Relaxed surfaces of CuV3O8 (C2/m)

Miller indices refer to the conventional cell with roughly a = 8.2 Å, b = 5.6 Å, c = 6.3 Å, beta = 92.9°. A slab's termination, or an adsorbate's site, needn't be the most stable one. Unless it was free, the lattice is the bulk crystal's, which may come from another functional.

A (110) slab (3 Cu, 24 O and 9 V atoms), relaxed in r2SCAN+rVV10 with the first 12 atoms held:
36
Lattice="4.9238 0 0 -0.2837 6.2656 0 0 0 26.9493" pbc="T T F"
V 1.023 4.384 11.86
O 4.087 1.474 12.266
O 1.925 3.062 12.435
O 1.767 5.751 12.41
O 4.316 4.293 12.509
V 3.46 2.85 13.475
Cu 3.319 5.983 13.475
O 2.604 1.407 14.441
O 0.071 2.638 14.515
O -0.053 6.215 14.54
O 2.833 4.226 14.684
V 0.974 1.316 15.089
O 2.338 1.538 7.652
O 0.1 5.763 7.742
Cu 2.023 5.967 7.834
O 0.309 3.223 8.007
O 2.76 4.265 8.078
V 1.807 2.693 8.672
V 4.369 4.698 8.777
O 3.354 2.616 9.907
O 0.953 1.626 10.02
O 3.586 6.024 9.994
O 0.827 4.42 10.12
V 4.284 1.335 10.538
V 2.637 4.365 16.411
O 1.17 1.28 16.829
O 1.043 4.074 16.929
O 3.567 3.084 17.043
O 3.051 5.942 16.955
V 2.552 1.002 18.172
V 0.19 3.008 18.277
O 4.16 1.435 18.872
O 1.687 2.477 18.943
Cu 4.614 5.999 19.116
O 1.613 6.203 19.207
O 4.582 4.162 19.297

A (001) slab (4 Cu, 32 O and 12 V atoms), relaxed in r2SCAN+rVV10 with the first 18 atoms held:
48
Lattice="4.9238 0 0 1.3216 9.1652 0 0 0 27.0853" pbc="T T F"
O 0.714 1.107 11.824
O 2.354 3.513 11.824
O 3.837 5.689 11.824
O 5.477 8.096 11.824
V 2.345 1.757 11.895
V 5.468 6.34 11.895
O 3.088 1.251 13.278
O 1.287 5.833 13.278
Cu 4.64 0.193 13.543
Cu 2.839 4.776 13.543
O 4.391 3.718 13.807
O 2.59 8.301 13.807
V 5.134 3.212 15.19
V 3.333 7.794 15.19
O 5.125 1.456 15.261
O 1.841 3.862 15.261
O 3.324 6.039 15.261
O 4.964 8.445 15.261
O 3.061 7.817 7.227
O 4.876 3.621 7.477
Cu 1.805 9.076 7.665
V 3.637 7.579 8.776
O 0.338 1.337 8.885
V 0.484 3.069 8.856
O 5.192 8.26 8.916
O 2.162 3.649 9.146
O 3.64 5.862 9.152
O 2.641 8.309 10.027
O 4.497 3.664 10.241
V 3.016 4.648 10.288
V 4.767 0.091 10.462
O 3.229 1.131 10.572
O 1.469 5.726 10.62
O 4.25 3.838 16.513
O 2.409 8.408 16.466
V 2.712 4.878 16.623
V 4.463 0.321 16.797
O 2.983 1.305 16.844
O 1.236 5.826 17.058
O 0.394 1.32 17.94
O 5.161 8.272 17.933
V 2.071 1.9 18.229
O 2.217 3.632 18.2
O 3.609 5.874 18.169
V 5.164 6.556 18.31
Cu 2.072 5.058 19.42
O 2.603 1.348 19.608
O 5.739 6.317 19.858

A (110) slab (5 Cu, 40 O and 15 V atoms), relaxed in r2SCAN+rVV10 with the first 22 atoms held:
60
Lattice="4.9238 0 0 -0.2837 6.2656 0 0 0 36.1102" pbc="T T F"
O 2.604 1.407 14.441
O 0.071 2.638 14.515
O -0.053 6.215 14.54
O 2.833 4.226 14.684
V 0.974 1.316 15.089
V 2.824 4.243 16.441
O 0.965 1.333 16.846
O 3.727 2.92 17.015
O 3.568 5.609 16.99
O 1.194 4.152 17.089
V 0.338 2.709 18.055
Cu 0.196 5.841 18.055
O 4.406 1.265 19.021
O 1.873 2.497 19.095
O 1.748 6.073 19.12
O 4.634 4.085 19.264
V 2.775 1.174 19.669
V 4.625 4.102 21.021
O 2.766 1.191 21.426
O 0.604 2.779 21.596
O 0.445 5.468 21.57
O 2.995 4.01 21.669
O 2.349 1.544 7.64
O 0.099 5.775 7.729
Cu 2.022 5.971 7.833
O 0.323 3.237 8.017
O 2.761 4.27 8.079
V 1.821 2.688 8.671
V 4.369 4.71 8.766
O 3.361 2.617 9.91
O 0.965 1.632 10.012
O 3.587 6.036 9.986
O 0.804 4.458 10.127
V 4.297 1.339 10.544
V 1.013 4.425 11.855
O 4.149 1.461 12.274
O 1.992 3.098 12.382
O 1.784 5.787 12.379
O 4.357 4.324 12.57
V 3.442 2.85 13.468
Cu 3.317 5.989 13.486
V 2.157 2.567 22.642
Cu 1.999 5.694 22.624
O 1.242 1.093 23.54
O 3.607 2.319 23.729
O 3.531 5.896 23.731
O 1.45 3.956 23.836
V 4.586 0.993 24.255
V 1.302 4.079 25.567
O 4.795 0.96 25.984
O 4.634 3.786 26.099
O 1.728 5.647 26.124
O 2.238 2.8 26.2
V 1.23 0.707 27.344
V 3.778 2.729 27.439
O 2.838 1.148 28.031
O 0.352 2.18 28.094
Cu 3.293 5.712 28.277
O 0.293 5.908 28.382
O 3.25 3.874 28.47
